Relaxed surfaces of Mg4Zn7O11 (Cc)

Miller indices refer to the conventional cell with roughly a = 22.9 Å, b = 5.6 Å, c = 8.3 Å, beta = 103.4°. A slab's termination, or an adsorbate's site, needn't be the most stable one. Unless it was free, the lattice is the bulk crystal's, which may come from another functional.

A (010) slab (32 Mg, 88 O and 56 Zn atoms), relaxed in r2SCAN:
176
Lattice="8.2921 0 0 3.0393 22.2986 0 0 0 23.7149" pbc="T T F"
O 7.987 0.368 7.224
O 2.226 2.466 7.228
O 4.634 4.616 7.216
O 7.239 6.548 7.197
O 1.541 8.509 7.227
O 4.01 10.634 7.24
O 6.479 12.73 7.213
O 9.1 14.647 7.203
O 3.392 16.643 7.23
O 5.784 18.825 7.225
O 8.365 20.81 7.199
Mg 3.49 6.079 7.355
Mg 5.339 14.197 7.359
Mg 4.621 20.279 7.383
Mg 7.238 22.283 7.403
Zn 6.865 1.813 7.529
Zn 1.057 3.875 7.509
Zn 6.127 7.981 7.535
Zn 8.681 9.932 7.487
Zn 2.863 12.044 7.511
Zn 7.978 16.076 7.527
Zn 10.508 18.045 7.512
Zn 7.469 19.301 7.947
Mg 3.86 3.094 8.047
Zn 6.31 5.053 7.962
Mg 5.68 11.191 7.992
Zn 8.148 13.165 7.975
Zn 1.288 1.035 8.095
O 5.066 1.543 8.112
O 7.573 3.5 8.122
O 1.809 5.525 8.118
Zn 8.861 7.073 8.062
O 4.351 7.612 8.128
Mg 3.15 9.152 8.07
O 6.897 9.634 8.13
O 9.392 11.6 8.136
O 3.66 13.663 8.134
Zn 2.424 15.206 8.066
O 6.197 15.74 8.118
Mg 5.011 17.3 8.055
O 8.724 17.735 8.128
O 2.952 19.701 8.133
Zn 9.994 21.239 8.057
O 5.544 21.783 8.129
Zn 5.413 1.022 10.04
O 0.846 1.549 9.998
O 3.434 3.517 9.968
Zn 2.207 5.06 10.046
O 5.991 5.533 9.97
Zn 4.747 7.059 10.028
O 8.455 7.623 9.981
O 2.711 9.641 9.965
O 5.305 11.6 9.951
Zn 4.076 13.149 10.041
O 7.839 13.659 9.971
Zn 6.593 15.188 10.021
O 10.308 15.74 9.985
Mg 9.099 17.288 10.046
O 4.596 17.717 9.975
O 7.166 19.715 9.98
Zn 5.93 21.24 10.015
O 9.674 21.784 9.994
Mg 7.933 3.097 10.051
Mg 7.245 9.173 10.052
Mg 9.788 11.189 10.061
Zn 3.377 19.261 10.062
Mg 8.282 0.035 10.882
O 3.76 0.467 10.932
Zn 2.526 2.027 10.873
O 6.302 2.517 10.946
Zn 5.068 4.077 10.904
O 8.822 4.585 10.934
Mg 7.604 6.132 10.904
O 3.073 6.58 10.924
Zn 1.83 8.137 10.866
O 5.611 8.577 10.934
Zn 4.368 10.14 10.887
Zn 6.921 12.204 10.901
O 2.389 12.686 10.926
Mg 9.463 14.238 10.898
O 4.934 14.671 10.926
Zn 3.687 16.226 10.868
O 7.473 16.686 10.94
Zn 6.242 18.252 10.897
O 9.994 18.764 10.944
Mg 8.778 20.309 10.907
O 4.25 20.788 10.927
O 8.15 10.637 10.951
Mg 4.136 0.035 12.833
O 7.906 0.467 12.783
Zn 6.672 2.027 12.841
O 2.156 2.517 12.769
Zn 0.921 4.077 12.811
O 4.675 4.585 12.781
Mg 3.458 6.132 12.811
O 7.219 6.58 12.791
Zn 5.977 8.137 12.849
O 1.465 8.577 12.781
Zn 8.514 10.14 12.828
O 4.004 10.637 12.764
Zn 2.775 12.204 12.814
O 6.535 12.686 12.788
Mg 5.317 14.238 12.817
O 9.08 14.671 12.789
Zn 7.833 16.226 12.846
O 3.327 16.686 12.775
Zn 10.388 18.252 12.818
O 5.848 18.764 12.771
Mg 4.631 20.309 12.808
O 8.396 20.788 12.788
Zn 1.267 1.022 13.675
O 4.992 1.549 13.717
Mg 3.787 3.097 13.664
O 7.58 3.517 13.747
Zn 6.353 5.06 13.669
O 1.845 5.533 13.745
Zn 8.893 7.059 13.687
O 4.309 7.623 13.734
Mg 3.099 9.173 13.662
Mg 5.642 11.189 13.654
Zn 8.222 13.149 13.674
O 3.693 13.659 13.744
Zn 2.447 15.188 13.694
O 6.162 15.74 13.73
Mg 4.953 17.288 13.669
O 8.742 17.717 13.74
Zn 7.523 19.261 13.653
O 3.02 19.715 13.735
Zn 10.076 21.24 13.699
O 5.528 21.784 13.721
O 6.857 9.641 13.75
O 9.451 11.6 13.764
Zn 5.434 1.035 15.62
O 0.92 1.543 15.602
O 3.427 3.5 15.593
O 5.955 5.525 15.597
O 8.497 7.612 15.587
Mg 7.296 9.152 15.644
O 2.751 9.634 15.585
O 5.246 11.6 15.579
O 7.806 13.663 15.581
Zn 6.57 15.206 15.649
O 10.343 15.74 15.597
O 4.578 17.735 15.587
O 7.098 19.701 15.582
O 9.69 21.783 15.586
Mg 8.006 3.094 15.668
Zn 4.715 7.073 15.652
Mg 1.534 11.191 15.723
Zn 4.002 13.165 15.74
Mg 9.157 17.3 15.66
Zn 5.848 21.239 15.658
Zn 2.164 5.053 15.753
Zn 3.323 19.301 15.768
Zn 2.719 1.813 16.186
Zn 5.203 3.875 16.206
Zn 1.981 7.981 16.18
Zn 4.535 9.932 16.228
Zn 7.009 12.044 16.203
Zn 3.832 16.076 16.188
Zn 6.362 18.045 16.203
Mg 8.767 20.279 16.332
Mg 3.092 22.283 16.312
Mg 7.636 6.079 16.36
Mg 9.485 14.197 16.356
O 3.841 0.368 16.491
O 6.372 2.466 16.486
O 8.78 4.616 16.499
O 3.093 6.548 16.518
O 5.687 8.509 16.487
O 8.156 10.634 16.475
O 2.333 12.73 16.502
O 4.954 14.647 16.512
O 7.538 16.643 16.485
O 9.93 18.825 16.49
O 4.219 20.81 16.515

A (312) slab (32 Mg, 88 O and 56 Zn atoms), relaxed in r2SCAN with the first 88 atoms held:
176
Lattice="13.965 0 0 5.2215 13.2274 0 0 0 23.7217" pbc="T T F"
Zn 1.497 0.606 9.986
O 8.259 1.207 9.977
Zn 4.529 1.825 9.973
O 11.294 2.37 9.982
Mg 7.532 3.036 9.997
O 14.294 3.594 9.981
Zn 10.538 4.212 9.98
O 3.332 4.814 9.975
Zn 13.576 5.443 9.974
O 6.363 5.977 9.977
Mg 16.57 6.645 9.986
O 9.357 7.217 9.986
Zn 5.611 7.821 9.972
O 12.392 8.398 9.978
Mg 8.654 9.057 9.982
O 15.397 9.577 9.978
Zn 11.645 10.237 9.988
O 4.44 10.827 9.983
Zn 14.678 11.432 9.973
O 7.472 11.991 9.989
Mg 17.68 12.656 9.999
O 10.478 13.205 9.981
Zn 6.997 0.017 10.908
O 13.728 0.606 10.919
Zn 9.986 1.22 10.921
O 2.795 1.768 10.925
Mg 13.019 2.442 10.928
O 5.801 2.994 10.92
Zn 2.07 3.622 10.905
O 8.804 4.214 10.914
Zn 5.056 4.833 10.93
O 11.835 5.377 10.916
Mg 8.085 6.049 10.92
O 14.842 6.623 10.918
Zn 11.104 7.23 10.898
O 3.889 7.794 10.923
Mg 14.101 8.447 10.938
O 6.917 8.983 10.909
Zn 17.137 9.645 10.915
O 9.912 10.228 10.922
Zn 6.171 10.827 10.921
O 12.946 11.392 10.928
Mg 9.199 12.061 10.931
O 15.949 12.605 10.921
Zn 13.973 0.03 12.785
O 6.773 0.575 12.794
Mg 3.011 1.241 12.809
O 9.773 1.799 12.793
Zn 6.017 2.417 12.792
O 12.776 3.019 12.787
Zn 9.055 3.648 12.786
O 1.842 4.182 12.789
Mg 12.049 4.85 12.798
O 4.836 5.422 12.798
Zn 15.055 6.026 12.784
O 7.871 6.603 12.79
Mg 4.134 7.262 12.794
O 10.877 7.782 12.79
Zn 7.124 8.442 12.8
O 13.885 9.032 12.795
Zn 10.158 9.637 12.785
O 16.917 10.196 12.801
Mg 13.16 10.861 12.811
O 5.958 11.41 12.793
Zn 16.163 12.038 12.798
O 8.96 12.64 12.789
Mg 8.498 0.647 13.74
O 1.28 1.199 13.732
Zn 11.514 1.827 13.716
O 4.283 2.419 13.726
Zn 14.501 3.037 13.742
O 7.314 3.582 13.728
Mg 3.565 4.254 13.732
O 10.322 4.828 13.73
Zn 6.584 5.435 13.71
O 13.333 5.999 13.735
Mg 9.58 6.652 13.75
O 16.362 7.188 13.721
Zn 12.617 7.85 13.727
O 5.392 8.433 13.734
Zn 15.616 9.032 13.733
O 8.425 9.596 13.74
Mg 4.679 10.266 13.743
O 11.428 10.81 13.733
Zn 7.698 11.45 13.72
O 14.429 12.039 13.731
Zn 10.687 12.652 13.733
O 17.461 13.2 13.737
O 6.805 0.491 7.218
O 9.781 1.779 7.203
O 12.748 3.082 7.2
O 1.889 4.086 7.223
O 4.844 5.396 7.196
O 7.829 6.658 7.196
O 10.923 7.708 7.21
O 13.837 9.097 7.217
O 16.909 10.192 7.21
O 5.98 11.309 7.216
O 8.927 12.693 7.195
Mg 3.013 1.197 7.328
Mg 12.06 4.816 7.334
Mg 7.148 8.398 7.304
Mg 13.166 10.831 7.32
Zn 6.118 2.189 7.469
Zn 9.107 3.472 7.464
Zn 15.16 5.781 7.468
Zn 4.171 7.086 7.462
Zn 10.234 9.403 7.478
Zn 16.238 11.884 7.472
Zn 5.316 13.015 7.47
Zn 11.528 1.857 7.992
Zn 14.451 3.026 8.031
Zn 6.587 5.455 7.99
Zn 9.531 6.653 8.044
Zn 15.569 9.051 7.973
Zn 7.729 11.473 8.021
Zn 10.635 12.644 8.027
Mg 8.526 0.632 8.078
O 1.246 1.181 8.077
O 4.315 2.401 8.068
O 7.295 3.573 8.093
Mg 3.615 4.225 8.074
O 10.296 4.818 8.087
O 13.362 6.03 8.063
O 16.324 7.184 8.084
Mg 12.654 7.865 8.054
O 5.388 8.421 8.075
O 8.432 9.6 8.082
Mg 4.646 10.221 8.083
O 11.396 10.799 8.074
O 14.441 12.043 8.085
O 17.476 13.212 8.097
O 5.312 0.042 15.635
O 8.213 1.208 15.626
O 11.265 2.404 15.621
O 3.284 4.796 15.623
O 6.372 6.02 15.62
O 9.385 7.251 15.637
Zn 5.674 7.867 15.65
O 12.324 8.414 15.637
O 15.454 9.63 15.634
O 4.418 10.823 15.634
O 7.418 12.036 15.618
Zn 1.413 0.636 15.676
Zn 4.604 1.912 15.674
Mg 7.478 3.052 15.692
O 14.325 3.641 15.651
Zn 10.513 4.236 15.658
Mg 13.633 5.49 15.661
Zn 16.471 6.643 15.693
Mg 8.668 9.1 15.703
Zn 11.539 10.255 15.688
Zn 14.733 11.474 15.653
Mg 17.681 12.678 15.698
Zn 2.173 3.353 16.208
Zn 11.19 6.997 16.242
Zn 17.252 9.387 16.239
Zn 12.328 12.977 16.227
Zn 10.02 1.102 16.252
Zn 8.169 5.9 16.251
Zn 6.229 10.69 16.253
Mg 13.025 2.43 16.394
Mg 5.035 4.886 16.42
Mg 14.093 8.507 16.399
Mg 9.179 12.13 16.391
O 13.679 0.685 16.498
O 2.853 1.653 16.503
O 5.753 3.161 16.499
O 8.804 4.191 16.505
O 11.89 5.306 16.486
O 14.769 6.765 16.501
O 3.944 7.673 16.513
O 6.926 9.011 16.52
O 9.84 10.38 16.497
O 12.996 11.268 16.501
O 15.945 12.652 16.524

A (111) slab (24 Mg, 66 O and 42 Zn atoms), relaxed in r2SCAN with the first 47 atoms held:
132
Lattice="10.0162 0 0 -0.5986 11.7787 0 0 0 27.5966" pbc="T T F"
Zn 8.152 2.643 11.481
O 9.181 0.952 11.631
O 8.34 9.521 11.563
Mg -0.043 6.83 11.811
Zn 0.215 10.011 11.868
O 0.967 5.145 11.954
O 1.225 8.31 12.035
Zn 2.631 2.399 12.198
Zn 2.858 5.589 12.29
O 3.651 0.703 12.36
O 3.887 3.899 12.43
Zn 4.686 9.755 12.618
Zn 5.545 1.162 12.662
O 5.717 8.064 12.756
O 5.97 11.242 12.837
Zn 7.362 5.349 12.995
Mg 7.589 8.538 13.096
O 8.373 3.65 13.16
O 8.61 6.859 13.223
Zn -0.005 0.904 13.42
Zn 0.252 4.098 13.461
O 1.274 2.399 13.637
O 0.438 10.993 13.569
Mg 2.076 8.298 13.801
Mg 2.318 11.485 13.882
O 3.07 6.606 13.967
O 3.316 9.796 14.031
Zn 4.72 3.841 14.215
Zn 4.971 7.036 14.257
O 5.763 2.152 14.362
O 5.997 5.338 14.43
Mg 6.795 11.232 14.624
Mg 7.642 2.646 14.679
O 8.638 0.954 14.83
O 7.802 9.547 14.761
Zn 9.441 6.78 15.009
Zn -0.319 9.97 15.084
O 0.466 5.089 15.16
O 0.712 8.274 15.222
Mg 2.101 2.392 15.424
Mg 2.342 5.582 15.475
O 3.109 0.707 15.557
O 3.347 3.893 15.626
Zn 4.177 9.726 15.801
Zn 5 1.143 15.884
O 5.188 8.021 15.965
O 5.431 11.23 16.034
O 1.895 10.32 7.053
Mg 3.061 8.684 7.413
O 3.955 6.932 7.555
O 4.581 9.888 7.703
Zn 3.319 11.307 7.663
O 6.735 2.305 7.991
Zn 6.001 4.002 8.02
O 6.915 5.61 8.05
Zn 5.729 7.099 8.051
O 8.837 9.587 8.378
O 9.671 0.99 8.482
Zn 8.535 2.449 8.476
Mg 0.698 9.993 8.505
Zn 7.988 11.221 8.461
O 1.509 5.087 8.79
Zn 3.323 5.708 8.869
Zn 0.676 6.748 8.879
O 1.695 8.315 8.895
O 4.106 0.812 9.128
O 4.404 3.99 9.193
Zn 3.229 2.513 9.266
Mg 6.024 1.218 9.424
Mg 5.315 9.8 9.417
O 6.256 8.11 9.642
Zn 7.847 5.407 9.729
O 6.462 11.367 9.671
Zn 8.161 8.522 9.78
O 8.861 3.693 9.959
O 9.152 6.824 10.047
Mg 0.545 0.907 10.187
Mg 0.739 4.137 10.246
O 0.942 11.007 10.314
O 1.741 2.446 10.447
Zn 2.618 8.28 10.599
Zn 2.808 11.439 10.655
O 3.624 6.571 10.775
O 3.886 9.801 10.837
Mg 5.252 3.944 11.011
Mg 5.488 7.07 11.083
O 6.228 2.224 11.15
O 6.516 5.399 11.247
Zn 7.34 11.214 11.403
Mg 6.82 5.331 16.186
Zn 7.074 8.48 16.228
O 7.836 3.636 16.38
O 8.116 6.788 16.473
Zn 9.522 0.9 16.564
Zn 9.716 4.065 16.642
O -0.06 10.983 16.765
O 0.743 2.405 16.858
Zn 1.57 8.304 16.977
Zn 1.842 11.431 17.052
O 2.525 6.578 17.177
Zn 4.235 3.85 17.395
O 2.837 9.75 17.353
O 5.277 2.183 17.535
Mg 4.405 7.07 17.536
O 5.454 5.383 17.621
Zn 7.179 2.509 17.875
Zn 6.183 11.121 17.868
O 8.181 0.79 18.047
O 7.256 9.437 17.973
Mg 8.959 6.74 18.249
Mg 9.08 9.981 18.18
O -0.049 5.059 18.446
Zn 1.856 5.279 18.391
O 0.126 8.277 18.423
Zn 1.585 2.418 18.689
O 2.695 0.772 18.75
O 2.913 3.817 18.829
Mg 4.574 1.122 18.95
Zn 6.551 5.169 19.185
O 4.65 8.065 19.155
Zn 6.484 8.148 19.237
Mg 3.768 9.755 19.234
O 4.911 11.313 19.27
O 7.331 3.503 19.552
O 7.6 6.687 19.624
Mg 9.169 0.724 19.703
Mg 9.192 3.825 19.737
Zn 0.923 8.959 19.908
O -0.483 10.836 19.888
O 0.194 2.262 20.03
Zn 1.303 11.484 20.065
O 2.288 9.917 20.572

A (201) slab (16 Mg, 44 O and 28 Zn atoms), relaxed in r2SCAN with the first 32 atoms held:
88
Lattice="5.6183 0 0 2.8092 15.6051 0 0 0 25.958" pbc="T T F"
Zn 4.663 11.107 10.938
O 6.557 10.528 10.993
Zn 6.544 8.546 11.187
O 4.674 7.941 11.268
O 6.557 5.34 11.542
Zn 4.692 5.967 11.476
O 4.679 2.795 11.807
Mg 0.931 3.385 11.762
Zn 4.671 0.82 12.009
O 0.942 0.237 12.077
O 7.489 13.222 12.341
Zn 3.732 13.86 12.272
O 3.739 10.65 12.619
Mg 7.494 11.264 12.556
Mg 3.764 8.693 12.833
O 1.879 8.122 12.874
Zn 1.862 6.144 13.084
O 3.747 5.547 13.16
O 1.868 2.929 13.422
Zn 3.73 3.566 13.355
Mg 1.88 0.974 13.644
O 3.748 0.376 13.692
Zn 6.573 14.008 13.9
O 4.68 13.429 13.955
Zn 4.693 11.447 14.149
O 6.563 10.842 14.23
Zn 6.544 8.868 14.438
O 4.68 8.241 14.505
Mg 4.687 6.286 14.724
O 6.558 5.696 14.769
O 4.676 3.138 15.039
Zn 0.947 3.721 14.971
O 6.657 15.167 7.119
O 4.719 12.915 7.517
Zn 4.882 15.238 7.464
Zn 6.602 13.326 7.629
O 6.552 10.292 7.732
Mg 4.786 10.996 7.802
O 4.693 7.686 8.034
Zn 6.396 8.454 8.174
O 0.95 5.072 8.332
Zn 4.879 5.859 8.441
Mg 4.654 0.56 8.65
O 4.662 2.451 8.578
Zn 0.691 3.274 8.736
O 3.686 15.484 8.814
O 7.526 12.872 9.193
Zn 3.729 13.487 9.156
O 3.776 10.366 9.317
Zn 7.505 10.885 9.322
O 1.886 7.8 9.614
Mg 3.746 8.394 9.572
O 3.747 5.233 9.885
Mg 1.886 5.82 9.853
Zn 3.75 3.23 10.091
O 1.859 2.642 10.165
O 3.745 0.033 10.354
Zn 1.893 0.698 10.431
O 4.717 13.075 10.743
Mg 6.561 13.717 10.727
Zn 4.729 1.177 15.234
O 0.94 0.503 15.259
O 7.459 13.537 15.597
Mg 3.71 14.189 15.552
O 3.748 10.992 15.829
Mg 7.5 11.59 15.837
O 1.869 8.368 16.121
Zn 3.739 8.998 16.114
O 3.767 5.75 16.383
Zn 1.907 6.352 16.404
O 1.854 3.313 16.624
Mg 3.734 3.763 16.698
O 3.702 0.745 16.771
Zn 1.862 1.343 16.881
Zn 4.912 11.839 17.15
Zn 6.561 14.398 17.226
O 4.615 13.703 17.269
O 6.545 11.031 17.412
Mg 6.432 9.16 17.553
Zn 4.865 6.624 17.705
O 4.667 8.489 17.723
Zn 6.288 3.96 18.039
O 6.554 5.869 18.015
O 4.646 3.156 18.275
Mg 4.753 1.196 18.445
O 1.09 0.961 18.541
Mg 3.693 14.701 18.697
O 7.427 14.755 18.857
